Relaxed structures from a DFT study of an O vacancy near the interface of HfO2/SiO2 on Si(001)

They can include metastable forms and reference structures, such as a clean host or a free molecule. Learned potentials proposed many of the starting structures, and made any amorphous part.

A periodic cell (H4Hf33O129Si122), relaxed in HSE06:
288
Lattice="10.8885 0 0 0 10.8885 0 1.0762 -0.3654 37.9438" pbc="T T T"
O 2.878 2.689 0.156
O 8.356 8.127 0.223
Si 4.037 3.831 0.29
Si 9.553 9.219 0.286
Si 1.611 1.701 0.432
Si 1.915 7.093 0.378
Si 4.092 9.355 0.408
Si 7.242 6.979 0.491
Si 7.523 1.783 0.569
Si 9.194 3.558 0.619
Si 2.838 0.026 1.626
Si 8.519 0.001 1.685
Si 5.686 2.769 1.657
Si 2.99 5.46 1.654
Si 0.255 8.156 1.665
Si 5.644 8.181 1.721
Si 8.326 5.378 1.797
Si 0.115 2.744 1.858
Si 4.284 1.363 2.974
Si 9.783 6.769 3.039
Si 7.052 9.562 3.021
Si 1.568 4.152 3.055
Si 4.326 6.788 3.083
Si 1.551 9.55 3.055
Si 9.789 1.279 3.189
Si 6.935 4.1 3.152
Si 5.649 0.012 4.369
Si 2.936 2.732 4.362
Si 8.356 2.698 4.429
Si 2.933 8.175 4.388
Si 8.398 8.158 4.372
Si 0.256 -0.042 4.517
Si 0.228 5.465 4.451
Si 5.632 5.463 4.507
Si 1.614 1.38 5.791
Si 6.989 1.354 5.771
Si 4.255 4.073 5.789
Si 9.739 4.074 5.774
Si 1.579 6.835 5.779
Si 7.046 6.827 5.792
Si 4.304 9.533 5.756
Si 9.735 9.488 5.796
Si 2.961 0.011 7.145
Si 8.366 -0.009 7.108
Si 0.219 2.723 7.136
Si 5.642 2.722 7.123
Si 8.391 5.441 7.146
Si 2.918 5.462 7.128
Si 5.667 8.183 7.136
Si 0.211 8.149 7.154
Si 4.32 1.373 8.511
Si 9.721 1.352 8.471
Si 1.566 4.112 8.487
Si 7.002 4.074 8.484
Si 4.298 6.802 8.485
Si 9.745 6.798 8.523
Si 1.577 9.523 8.484
Si 7.033 9.541 8.498
Si 11.062 -0.03 9.817
Si 8.35 2.701 9.84
Si 2.959 2.778 9.825
Si 5.653 5.437 9.848
Si 2.954 8.175 9.845
Si 5.697 0.019 9.857
Si 11.1 5.439 9.874
Si 8.373 8.17 9.865
Si 1.566 1.373 11.059
Si 9.686 4.079 11.182
Si 1.587 6.818 11.205
Si 6.991 6.809 11.207
Si 4.357 9.531 11.186
Si 7.029 1.353 11.275
Si 4.32 4.099 11.259
Si 9.711 9.53 11.253
Si 2.971 0.082 12.388
Si 11.062 2.648 12.415
Si 5.679 2.724 12.643
Si 2.969 5.513 12.588
Si 8.342 5.457 12.559
Si 5.684 8.175 12.616
Si 11.113 8.168 12.566
Si 8.333 -0.046 12.679
Si 1.532 4.037 13.687
Si 1.673 9.603 13.729
Si 4.281 1.308 13.917
Si 9.786 1.318 13.91
Si 9.733 6.811 13.916
Si 7.014 4.119 14.009
Si 4.258 6.916 14.034
Si 7.006 9.473 14.136
Si 2.623 2.516 15.047
Si 10.936 5.174 15.047
Si 0.562 0.181 15.143
Si 8.725 2.962 15.168
Si 3.284 8.773 15.202
Si 5.1 10.394 15.216
Si 5.856 5.763 15.298
Si 8.244 7.843 15.449
O 1.566 1.39 15.578
O 9.841 4.077 15.643
O 7.063 6.764 15.746
H 0.831 5.793 16.136
O 3.036 3.332 16.389
O 8.172 2.193 16.499
O 11.21 10.251 16.545
H 5.378 -0.068 16.617
O 5.123 5.403 16.707
O 2.501 8.663 16.672
O 8.913 8.099 16.936
Si 1.294 9.371 17.518
Si 2.578 3.392 17.938
O 6.468 3.543 17.884
Si 7.859 2.724 17.994
O 10.039 5.931 17.981
O 1.062 3.997 18.07
Si 5.311 4.645 18.111
Si 9.794 7.519 18.18
O 11.232 8.257 18.202
O 9.216 3.494 18.473
O 2.656 1.911 18.553
O 3.821 4.213 18.61
Si 10.495 4.51 18.634
O 1.967 10.272 18.68
O 7.464 1.513 18.961
O 5.939 5.564 19.287
Si 2.058 0.772 19.511
O 9.026 7.765 19.616
O 11.443 1.273 19.883
O 6.658 10.092 19.972
Si 7.526 0.56 20.25
O 10.701 4.745 20.207
O 9.119 0.268 20.449
Si 6.37 5.197 20.805
O 2.924 0.611 20.858
Si 10.384 1.043 21.054
O 7.81 4.545 21.092
Si 9.194 8 21.215
Hf 5.988 8.812 21.295
O 5.264 4.176 21.44
O 6.362 6.672 21.498
O 7.064 1.225 21.637
O 10.35 8.959 21.616
O 3.24 5.781 21.675
Hf 9.704 4.478 21.823
O 10.027 2.427 21.894
O 4.145 8.249 21.883
O 7.844 8.568 22.027
O 9.308 6.587 22.061
O 2.838 3.171 22.175
Si 3.875 4.39 22.201
O 1.551 7.726 22.154
O 11.039 0.296 22.335
Si 3.01 7.21 22.376
O 5.412 10.274 22.577
Hf 3.125 1.059 22.772
O 11.267 4.821 23.149
Hf 0.692 9.256 23.131
Hf 7.567 6.649 23.32
O 2.589 9.982 23.28
Hf 6.57 0.867 23.526
O 4.88 1.954 23.572
O 1.577 1.84 23.724
O 6.459 5.028 23.83
O 3.83 4.62 23.855
O 8.844 4.885 23.943
Hf 10.429 1.565 23.951
O 8.398 2.005 24.004
O 3.342 7.231 24.048
O 5.872 7.626 24.044
Hf 4.437 9.214 24.127
Hf 1.832 3.85 24.181
Hf 10.415 6.055 24.724
O 11.454 7.85 24.662
O 10.634 10.635 24.736
O 8.716 7.46 24.776
O 6.208 10.176 24.897
Hf 7.491 3.628 25.018
Hf 5.032 5.939 24.996
O 3.702 0.353 25.07
O 10.997 3.081 25.264
O 6.564 1.699 25.526
O 1.365 5.505 25.455
Hf 4.526 2.209 25.706
O 2.703 3.028 25.898
O 5.576 4.028 25.937
Hf 2.149 7.333 26.014
O 3.701 8.793 26.025
O 6.687 6.289 26.329
O 3.745 6.042 26.517
O 8.598 9.794 26.515
O 9.776 6.015 26.599
Hf 6.814 -0.224 26.759
Hf 8.29 7.605 26.775
Hf 10.518 10.448 26.791
O 1.45 0.793 26.867
O 7.977 3.773 26.914
O 1.275 9.142 26.87
Hf 3.012 10.489 26.91
O 9.924 1.476 27.052
Hf 0.931 2.73 27.168
O 4.681 0.923 27.35
O 6.505 8.839 27.561
Hf 6.5 4.938 27.897
O 9.968 7.96 28.003
O 1.931 6.916 28.068
O 7.251 1.163 28.182
O 10.379 3.935 28.203
O 2.236 3.8 28.334
Hf 8.865 2.518 28.387
O 4.899 3.702 28.475
Hf 3.368 5.486 28.51
O 8.018 6.195 28.541
Hf 9.95 5.881 28.731
O 5.211 6.413 28.851
O 2.771 9.728 28.869
O 10.615 10.349 28.87
Hf 0.827 8.534 28.968
Hf 5.586 1.903 29.205
O 0.915 1.891 29.373
O 7.287 3.485 29.414
Hf 5.775 8.346 29.395
O 5.404 10.501 29.641
O 3.726 1.527 29.915
O 11.049 6.962 30.098
Hf 2.351 2.99 30.223
O 9.256 1.883 30.271
O 2.884 5.117 30.396
O 7.388 8.218 30.377
Hf 3.613 10.376 30.519
Hf 10.886 0.504 30.587
O 9.529 4.651 30.763
O 4.428 8.496 30.898
O 0.91 9.382 30.873
O 5.843 2.519 31.251
Hf 7.913 3.261 31.404
O 1.934 0.872 31.619
O 1.059 3.701 31.686
Si 7.718 8.437 31.94
Si 10.572 4.504 31.974
O 3.506 3.418 32.101
O 7.066 4.937 32.114
Hf 11.167 7.884 32.123
O 2.422 7.212 32.232
O 9.183 7.904 32.219
O 9.879 0.113 32.287
O 7.456 9.985 32.293
Si 4.826 2.615 32.526
Hf 2.493 5.202 32.498
O 7.815 1.727 32.639
O 11.219 5.837 32.592
O 3.226 9.854 32.668
O 6.526 7.617 32.767
Si 8.404 0.263 32.923
O 4.248 1.136 32.886
Si 2.747 0.476 32.991
Hf 4.058 7.963 32.975
O 9.784 3.595 33.095
O 4.768 5.979 33.063
Si 6.423 5.975 33.138
O 5.439 3.303 33.87
O 11.308 8.683 33.924
O 1.951 0.737 34.334
O 2.274 5.372 34.444
O 8.238 0.054 34.541
O 7.325 5.897 34.499
Si 10.013 3.386 34.742
O 3.344 7.736 34.815
O 11.529 2.825 35.086
O 3.485 2.527 35.344
O 8.809 2.469 35.256
O 9.704 4.839 35.349
O 9.539 7.35 35.299
Si 5.112 2.779 35.39
Si 2.196 6.693 35.397
Si 11.069 7.985 35.363
O 6.202 1.562 35.541
Si 1.972 1.906 35.462
Si 8.611 6.044 35.493
Si 7.811 1.223 35.565
O 5.427 3.788 36.632
O 11.085 9.03 36.659
O 1.888 1.22 36.924
O 2.463 6.127 36.912
O 7.929 6.017 36.965
O 8.16 0.772 37.066
H 5.794 9.574 37.137
H 10.762 3.602 37.234
O 4.087 7.854 37.883

A periodic cell (H8Hf66O259Si244, charge +2), relaxed in HSE06:
577
Lattice="10.8885 10.8885 0 -10.8885 10.8885 0 1.0762 -0.3654 37.9438" pbc="T T T"
O -8.061 13.601 0.126
O 2.829 13.612 0.142
O -2.606 8.073 0.184
O -2.598 19.003 0.186
Si -6.899 14.736 0.27
Si 4.006 14.735 0.291
Si -1.446 20.147 0.255
Si 1.575 1.708 0.418
Si 1.834 7.181 0.415
Si -1.514 9.253 0.396
Si -6.813 9.379 0.427
Si 4.06 9.383 0.413
Si 1.574 12.614 0.418
Si 1.979 17.932 0.376
Si -3.709 17.859 0.479
Si -1.741 3.57 0.632
Si -3.729 6.94 0.554
Si -3.421 12.701 0.585
Si 7.48 12.683 0.592
Si -1.738 14.463 0.619
Si 0.216 19.03 1.542
Si 2.914 5.482 1.624
Si -8.086 10.931 1.625
Si 2.799 10.942 1.623
Si 0.165 8.212 1.686
Si 5.598 8.189 1.719
Si 8.455 10.893 1.709
Si -5.264 13.681 1.659
Si 5.642 13.667 1.665
Si 2.996 16.342 1.72
Si 0.074 2.745 1.848
Si -2.601 5.37 1.839
Si -5.297 8.187 1.766
Si -2.49 10.928 1.768
Si 0.075 13.647 1.849
Si -2.607 16.279 1.794
Si 1.515 4.163 3.043
Si -9.394 9.527 2.997
Si 6.995 9.566 3.033
Si -6.655 12.269 2.976
Si 4.243 12.265 2.982
Si -1.131 17.682 2.992
Si -6.586 6.79 3.138
Si -1.161 6.784 3.06
Si 4.263 6.804 3.064
Si -3.912 9.561 3.081
Si 1.507 9.589 3.059
Si -4.001 15.007 3.147
Si 1.528 15.044 3.067
Si -1.138 1.282 3.188
Si -4.003 4.096 3.178
Si -1.134 12.194 3.202
Si -2.568 2.698 4.438
Si 2.891 2.751 4.362
Si -8.013 8.189 4.387
Si -2.533 8.171 4.408
Si 2.881 8.19 4.386
Si -5.306 10.925 4.397
Si 5.601 10.911 4.378
Si -2.581 13.608 4.433
Si 2.896 13.628 4.376
Si 0.18 16.377 4.435
Si -2.521 19.052 4.357
Si -5.28 5.466 4.546
Si 0.19 5.478 4.455
Si 5.575 5.477 4.495
Si -10.664 10.832 4.491
Si 0.213 10.868 4.533
Si 1.571 1.378 5.774
Si -1.19 4.084 5.775
Si 4.215 4.088 5.788
Si -3.876 6.832 5.823
Si 1.539 6.847 5.782
Si 7.004 6.837 5.774
Si -6.645 9.544 5.764
Si -1.187 9.505 5.812
Si 4.257 9.544 5.756
Si 9.7 9.494 5.785
Si 6.951 12.246 5.777
Si -3.94 12.259 5.777
Si 1.577 12.281 5.805
Si -1.192 14.986 5.767
Si 4.217 14.967 5.804
Si 1.533 17.732 5.776
Si 0.184 2.727 7.129
Si 2.882 5.474 7.131
Si -5.267 8.198 7.143
Si 5.631 8.193 7.129
Si -2.562 10.897 7.117
Si 8.334 10.883 7.107
Si -5.286 13.627 7.129
Si 0.177 13.633 7.136
Si 5.608 13.616 7.133
Si -2.543 16.344 7.143
Si 2.876 16.363 7.131
Si -2.525 5.447 7.165
Si 0.178 8.16 7.166
Si -7.974 10.915 7.153
Si 2.922 10.908 7.156
Si 0.171 19.048 7.156
Si -1.203 1.361 8.467
Si -3.92 4.08 8.492
Si 1.531 4.117 8.482
Si -6.63 6.812 8.487
Si -1.174 6.808 8.533
Si 4.267 6.813 8.483
Si -9.353 9.533 8.487
Si 1.544 9.533 8.494
Si 6.998 9.547 8.493
Si -3.895 9.553 8.499
Si -6.606 12.273 8.513
Si -1.203 12.259 8.472
Si 4.286 12.268 8.518
Si -3.922 14.976 8.486
Si 1.528 15.013 8.489
Si -1.185 17.698 8.52
Si 2.926 2.79 9.827
Si -7.97 8.188 9.848
Si 0.14 10.874 9.819
Si 11.027 10.871 9.819
Si -2.572 13.605 9.845
Si 8.321 13.597 9.845
Si 2.924 13.677 9.826
Si 0.185 5.446 9.878
Si 5.62 5.451 9.852
Si -2.55 8.184 9.869
Si 2.926 8.185 9.85
Si 8.337 8.181 9.869
Si -5.226 10.921 9.862
Si 5.668 10.914 9.861
Si 0.174 16.341 9.876
Si 5.619 16.338 9.851
Si 1.535 1.382 11.057
Si 1.536 12.271 11.06
Si -1.228 4.087 11.182
Si -3.929 6.822 11.205
Si 1.56 6.826 11.207
Si 6.961 6.821 11.209
Si -6.561 9.537 11.186
Si 4.331 9.536 11.189
Si -1.232 14.98 11.185
Si 1.553 17.718 11.207
Si 4.29 4.11 11.259
Si -1.21 9.544 11.253
Si 9.677 9.542 11.254
Si 7.001 12.249 11.277
Si -3.889 12.254 11.277
Si 4.288 14.998 11.258
Si 0.151 2.658 12.415
Si -7.947 10.979 12.386
Si 2.944 10.979 12.386
Si 0.148 13.548 12.416
Si -2.573 5.471 12.554
Si 2.942 5.524 12.593
Si -5.231 8.185 12.621
Si 0.196 8.182 12.563
Si 5.659 8.186 12.624
Si -5.237 13.626 12.646
Si 5.651 13.624 12.642
Si -2.576 16.359 12.561
Si 2.938 16.412 12.59
Si 0.193 19.071 12.568
Si -2.583 10.856 12.685
Si 8.307 10.855 12.687
Si 1.508 4.048 13.686
Si -9.244 9.612 13.729
Si 1.646 9.611 13.729
Si 1.506 14.937 13.688
Si -1.181 6.824 13.91
Si -6.634 12.206 13.91
Si -1.123 12.216 13.91
Si 4.255 12.207 13.911
Si 9.768 12.215 13.909
Si -1.182 17.712 13.915
Si -6.658 6.924 14.035
Si 4.231 6.926 14.037
Si -3.899 15.018 14.009
Si 6.992 15.019 13.999
Si -3.906 9.485 14.137
Si 6.983 9.485 14.141
Si 2.602 2.527 15.045
Si 0.025 5.188 15.042
Si 2.601 13.416 15.046
Si 0.023 16.074 15.046
Si 0.545 0.195 15.149
Si 0.544 11.083 15.147
Si -2.182 2.98 15.157
Si -7.628 8.781 15.197
Si 3.26 8.783 15.198
Si -5.813 10.408 15.213
Si 5.075 10.409 15.214
Si -2.183 13.863 15.165
Si -5.049 5.77 15.296
Si 5.838 5.774 15.3
Si -2.666 7.851 15.451
Si 8.223 7.852 15.456
O 1.542 1.409 15.588
O -1.07 4.095 15.642
O 1.542 12.296 15.586
O -1.071 14.98 15.647
O -3.846 6.773 15.748
O 7.043 6.773 15.754
H 0.81 5.812 16.128
H 0.809 16.697 16.133
O 3.038 3.344 16.38
O 3.035 14.231 16.383
O 0.306 10.261 16.549
O -2.735 13.095 16.497
O 8.148 13.103 16.487
H -5.537 10.837 16.613
H 5.35 10.839 16.615
O 0.307 21.15 16.55
O 5.115 5.404 16.711
O 2.481 8.662 16.668
O 5.126 16.279 16.709
O 2.481 19.549 16.667
O -1.993 8.101 16.939
O -1.993 18.992 16.944
Si 1.279 9.374 17.514
Si 1.281 20.261 17.514
Si 2.578 3.399 17.926
Si 2.577 14.288 17.93
O -4.428 14.435 17.909
O 6.458 14.421 17.928
O -0.856 5.933 17.98
Si -3.035 13.617 17.995
Si 7.857 13.613 17.989
O -0.858 16.823 17.985
O 1.06 3.998 18.057
Si 5.303 4.65 18.114
O 1.059 14.888 18.061
Si 5.306 15.534 18.118
Si -1.105 7.521 18.176
O 0.328 8.265 18.205
Si -1.104 18.411 18.18
O 0.33 19.153 18.207
O -1.674 3.494 18.471
O -8.226 12.802 18.534
O 2.659 12.804 18.541
O -1.676 14.384 18.476
O 3.813 4.218 18.615
Si -0.395 4.51 18.62
O 3.814 15.109 18.616
Si -0.396 15.4 18.624
O -8.923 10.27 18.675
O 1.962 10.272 18.676
O 7.496 12.377 18.94
O -3.415 12.4 18.962
O -4.952 5.575 19.29
O 5.931 5.575 19.291
Si -8.824 11.665 19.488
Si 2.061 11.665 19.492
O -1.868 7.758 19.621
O -1.864 18.652 19.626
O 0.564 1.284 19.87
O 0.561 12.171 19.877
O -4.218 10.09 19.975
O 6.682 10.08 19.965
O -0.177 4.743 20.195
Si -3.351 11.448 20.246
Si 7.548 11.44 20.233
O -0.179 15.632 20.199
O 9.136 11.146 20.46
O -1.76 11.15 20.45
Si -4.504 5.196 20.798
O -7.954 11.505 20.837
O 2.93 11.502 20.842
Si -4.512 16.081 20.799
Si -0.484 1.041 21.043
Si -0.494 11.928 21.044
O -3.061 4.551 21.093
O -3.069 15.438 21.093
Si -1.681 7.995 21.214
Si -1.686 18.884 21.22
Hf -4.88 8.803 21.287
Hf 6.005 8.8 21.275
O -5.608 15.052 21.441
O 5.285 15.059 21.44
O -4.512 6.666 21.506
O 6.364 6.662 21.508
O -0.522 8.954 21.612
O -3.81 12.112 21.639
O 7.072 12.116 21.614
O -0.536 19.846 21.635
O 3.26 5.777 21.679
O 3.26 16.67 21.677
Hf -1.165 4.477 21.807
Hf -1.173 15.363 21.808
O -0.841 2.423 21.893
O -6.722 8.25 21.901
O 4.167 8.245 21.923
O -0.851 13.31 21.893
O -3.029 8.56 22.035
O 7.847 8.556 22.033
O -1.557 6.585 22.07
O -1.566 17.471 22.069
O 2.849 3.171 22.174
Si 3.893 4.384 22.198
O 1.569 7.72 22.158
O 2.852 14.063 22.171
Si 3.896 15.277 22.194
O 1.57 18.615 22.156
O 0.19 0.298 22.32
O 0.167 11.181 22.326
Si 3.025 7.2 22.386
Si 3.028 18.097 22.378
O -5.448 10.261 22.582
O 5.43 10.265 22.559
Hf -7.753 11.943 22.743
Hf 3.135 11.945 22.747
O 0.398 4.819 23.147
Hf 0.709 9.254 23.121
O 0.392 15.707 23.142
Hf 0.713 20.145 23.127
Hf -3.303 6.643 23.316
O -8.274 9.986 23.282
O 2.605 9.985 23.277
Hf -3.311 17.52 23.314
Hf -4.299 11.746 23.52
Hf 6.585 11.751 23.495
O -6.001 12.821 23.57
O 4.893 12.833 23.558
O 1.603 1.835 23.729
O 1.594 12.727 23.715
O -4.408 5.019 23.835
O -4.416 15.897 23.843
Hf -0.437 1.562 23.931
O 3.851 4.608 23.856
O -2.023 4.877 23.949
Hf -0.443 12.453 23.931
O 3.854 15.501 23.852
O -2.03 15.764 23.948
O -2.472 12.887 24.01
O 8.417 12.883 23.995
O 3.349 7.216 24.06
O -4.997 7.614 24.055
O 5.886 7.604 24.064
Hf -6.43 9.207 24.127
Hf 4.458 9.2 24.108
O 3.357 18.114 24.053
Hf 1.853 3.845 24.171
Hf 1.851 14.737 24.161
Hf -0.451 6.048 24.716
O 0.583 7.85 24.663
O -0.234 10.636 24.735
O 10.658 10.633 24.724
Hf -0.454 16.938 24.71
O 0.583 18.738 24.665
O -2.152 7.447 24.784
O -2.157 18.337 24.769
O -4.648 10.161 24.905
O 6.233 10.167 24.871
Hf 5.05 5.923 25
Hf -3.375 14.506 25.025
Hf 7.517 14.507 25.006
Hf 5.052 16.82 24.991
O -7.156 11.219 25.098
O 3.724 11.234 25.072
O 0.126 3.077 25.257
O 0.124 13.967 25.253
O 1.381 16.387 25.449
O 1.383 5.5 25.456
O -4.309 12.58 25.525
O 6.582 12.576 25.513
Hf -6.345 13.079 25.695
Hf 4.544 13.097 25.684
O 2.723 3.026 25.901
O 2.721 13.913 25.884
O 5.602 14.909 25.944
Hf 2.158 7.334 26.006
O -7.161 8.778 26.035
O 3.71 8.789 26.02
O -5.295 14.905 25.963
Hf 2.168 18.216 26.006
O -4.177 6.29 26.342
O 6.707 6.278 26.344
O 3.757 6.042 26.524
O -2.249 9.768 26.53
O 8.636 9.78 26.503
O 3.766 16.922 26.515
O -1.079 6.017 26.609
O -1.101 16.893 26.593
Hf 6.866 10.675 26.71
Hf -2.566 7.583 26.778
Hf 8.32 7.588 26.758
Hf 10.557 10.44 26.773
Hf -0.337 10.455 26.777
Hf -4.037 10.644 26.757
O 1.482 0.784 26.866
O -2.887 3.764 26.907
O 1.287 9.133 26.885
Hf -7.843 10.474 26.923
Hf 3.044 10.495 26.893
O 1.474 11.68 26.866
O -2.891 14.646 26.93
O 1.304 20.022 26.878
O -0.937 1.467 27.04
Hf 0.955 2.721 27.144
O -0.938 12.361 27.054
Hf 0.952 13.622 27.137
O 4.696 11.823 27.346
O -6.175 11.812 27.364
O 6.518 8.854 27.525
O -4.335 8.829 27.597
Hf -4.367 4.928 27.889
Hf -4.36 15.816 27.905
O -0.898 18.827 28.007
O 1.93 6.901 28.082
O -0.893 7.922 28.064
O 1.948 17.797 28.067
O -0.487 3.923 28.203
O -3.601 12.035 28.18
O 7.269 12.042 28.17
O -0.484 14.811 28.203
O 2.252 3.802 28.336
O 2.252 14.69 28.316
Hf -1.993 13.398 28.388
Hf 8.886 13.393 28.365
Hf 3.397 5.483 28.482
O -5.972 14.602 28.518
O 4.917 14.596 28.482
Hf 3.394 16.378 28.494
O -2.836 6.161 28.555
O -2.853 17.075 28.556
Hf -0.909 5.861 28.737
Hf -0.919 16.759 28.729
O -5.649 6.417 28.861
O 5.225 6.429 28.851
O -8.098 9.715 28.897
O 2.776 9.734 28.873
O -0.239 10.332 28.885
O 10.633 10.334 28.858
Hf 0.851 8.527 28.974
Hf 0.84 19.404 28.973
Hf -5.267 12.776 29.19
Hf 5.605 12.79 29.181
Hf 5.803 8.369 29.335
O 0.94 1.869 29.358
Hf -5.049 8.327 29.428
O 0.929 12.763 29.385
O -3.575 14.342 29.424
O 7.31 14.36 29.403
O 5.408 10.501 29.641
O -5.444 10.474 29.655
O -7.127 12.389 29.906
O 3.738 12.415 29.892
O 0.176 17.827 30.107
Hf 2.378 2.946 30.185
O 0.189 6.949 30.175
Hf 2.366 13.884 30.193
O -1.613 12.732 30.289
O 9.281 12.772 30.261
O 2.893 5.152 30.396
O -3.436 8.175 30.436
O 7.4 8.292 30.35
O 2.891 16.011 30.377
Hf -7.237 10.361 30.527
Hf 3.61 10.411 30.499
Hf 0.017 11.383 30.586
Hf 10.899 11.369 30.572
O -1.303 4.639 30.792
O -1.34 15.512 30.76
O -6.412 8.49 30.931
O 4.426 8.489 30.851
O 0.937 9.338 30.914
O 0.888 20.246 30.884
O 5.865 13.393 31.239
O -4.994 13.336 31.257
Hf -2.934 14.102 31.408
Hf 7.939 14.131 31.379
O 1.952 0.847 31.588
O 1.974 11.711 31.611
O 1.116 3.654 31.68
O 1.076 14.569 31.671
Si 7.731 8.431 31.92
O 3.563 3.394 32.043
Si -0.254 4.454 31.99
Si -3.125 8.399 31.998
Si -0.295 15.376 31.97
O -3.784 4.926 32.101
Hf 0.331 7.793 32.089
O 3.521 14.283 32.052
O -3.804 15.788 32.079
Hf 0.271 18.75 32.134
O -1.723 18.718 32.19
O 2.459 7.225 32.311
O -1.637 7.915 32.325
O -0.957 10.957 32.327
O 9.878 10.98 32.261
O 2.399 18.109 32.261
Hf 2.582 5.184 32.401
O -3.39 9.945 32.362
O 7.467 9.951 32.376
Si -6.032 13.457 32.506
Si 4.841 13.499 32.507
Hf 2.518 16.077 32.456
O 0.444 5.767 32.629
O 7.836 12.611 32.627
O 0.36 16.696 32.61
O 6.498 7.579 32.69
O -7.688 9.838 32.701
O 3.266 9.834 32.708
O -3.036 12.581 32.678
O -4.305 7.569 32.824
Hf 4.188 7.99 32.811
O 4.75 5.944 32.934
Si -2.434 11.127 32.948
Si 8.427 11.152 32.936
O -6.647 11.998 32.883
O 4.273 12.017 32.884
O 4.743 16.856 32.927
Hf -6.845 7.959 32.975
Si -8.161 11.36 32.983
Si 2.778 11.358 32.998
O -1.061 3.598 33.13
Si -4.509 5.923 33.102
Si 6.406 5.927 33.073
O -1.1 14.47 33.086
O 5.424 14.215 33.85
O -5.445 14.168 33.851
O 0.287 19.604 33.924
O 0.451 8.339 34.163
O 1.891 0.798 34.29
O 1.935 11.642 34.312
O 2.455 16.1 34.416
O 2.555 5.272 34.471
O -3.7 16.752 34.493
O -3.761 5.762 34.554
O -2.549 10.92 34.586
O 8.31 11.011 34.561
Si -0.891 14.318 34.744
Si -0.879 3.468 34.782
O 3.706 7.713 34.844
O 3.423 18.508 34.83
O 0.647 2.923 35.127
O 0.63 13.753 35.083
O -1.628 18.343 35.24
O 3.487 2.506 35.324
O -1.237 4.978 35.304
O -1.827 7.488 35.318
O -2.075 13.375 35.268
O 3.487 13.4 35.328
O 8.795 13.458 35.306
O -1.268 15.786 35.289
Si 2.908 6.482 35.382
Si -0.522 8.368 35.371
Si 1.962 12.821 35.447
Si -5.772 13.641 35.371
Si 5.108 13.684 35.376
Si 2.444 17.344 35.444
Si -0.136 19.024 35.359
Si 1.953 1.932 35.453
Si -2.506 5.984 35.536
O -4.662 12.438 35.523
O 6.214 12.478 35.504
Si -2.403 16.947 35.475
Si -3.049 12.115 35.575
Si 7.825 12.169 35.574
O 0.936 17.871 35.71
O -5.497 14.68 36.601
O 5.416 14.678 36.63
O -0.093 20.096 36.605
O -0.099 9.147 36.68
O 2.333 6.341 36.847
O 1.861 1.225 36.901
O 1.86 12.118 36.901
O 2.849 16.78 36.91
O -3.071 5.935 37.038
O -3.048 16.883 36.96
H 5.748 9.591 37.13
O -2.722 11.655 37.075
O 8.14 11.701 37.072
H -0.207 3.651 37.243
H -5.08 9.581 37.162
H -0.197 14.496 37.219
O -6.817 7.884 37.893
O 4.041 7.879 37.868
